Relaxed crystal structures

Nd3GdAl4O12 (Pm), relaxed in r2SCAN:
{"group": "Pm", "cell": {"a": 5.294, "b": 7.491, "c": 5.317, "beta": 90.08}, "sites": [["Nd", "1a", 0, 0, 0], ["Nd", "1a", 0.4988, 0, 0.4894], ["Nd", "1b", 0.532, 0.5, 0.4996], ["Gd", "1b", 0.039, 0.5, 0.9895], ["Al", "2c", 0.0154, 0.2514, 0.495], ["Al", "2c", 0.5165, 0.2514, 0.996], ["O", "1a", 0.0169, 0, 0.5544], ["O", "1a", 0.5241, 0, 0.9356], ["O", "1b", 0.0137, 0.5, 0.4264], ["O", "1b", 0.5015, 0.5, 0.0548], ["O", "2c", 0.2485, 0.2178, 0.2292], ["O", "2c", 0.2814, 0.2819, 0.7303], ["O", "2c", 0.7469, 0.2199, 0.2641], ["O", "2c", 0.7867, 0.2873, 0.766]]}

Zn2Al3CrO8 (R-3m), relaxed in r2SCAN:
{"group": "R-3m", "cell": {"a": 5.728, "c": 14.252}, "sites": [["Zn", "6c", 0, 0, 0.3739], ["Al", "9d", 0.5, 0, 0.5], ["Cr", "3a", 0, 0, 0], ["O", "6c", 0, 0, 0.2361], ["O", "18h", 0.1504, 0.8496, 0.0916]]}

Bi2Fe2Al2O9 (Pbam), relaxed in r2SCAN:
{"group": "Pbam", "cell": {"a": 7.918, "b": 8.324, "c": 5.893}, "sites": [["Bi", "4g", 0.1826, 0.3215, 0], ["Fe", "4e", 0, 0, 0.2654], ["Al", "4h", 0.1423, 0.6581, 0.5], ["O", "2d", 0, 0.5, 0.5], ["O", "4g", 0.1514, 0.0606, 0], ["O", "4h", 0.1463, 0.09, 0.5], ["O", "8i", 0.1243, 0.7828, 0.2524]]}

Bi2FeAlO6 (Pc), relaxed in r2SCAN:
{"group": "Pc", "cell": {"a": 9.263, "b": 5.215, "c": 5.235, "beta": 87.53}, "sites": [["Bi", "2a", 0.283, 0.7516, 0.555], ["Bi", "2a", 0.7748, 0.7375, 0.5738], ["Fe", "2a", 0.0011, 0.7552, 0.0239], ["Al", "2a", 0.4917, 0.7469, 0.0144], ["O", "2a", 0.9345, 1.012, 0.2637], ["O", "2a", -0.0694, 0.5039, 0.2763], ["O", "2a", 0.2033, 0.7537, 0.9964], ["O", "2a", 0.4415, 0.0061, 0.2566], ["O", "2a", 0.4342, 0.5018, 0.2647], ["O", "2a", 0.6816, 0.7238, 0.9898]]}
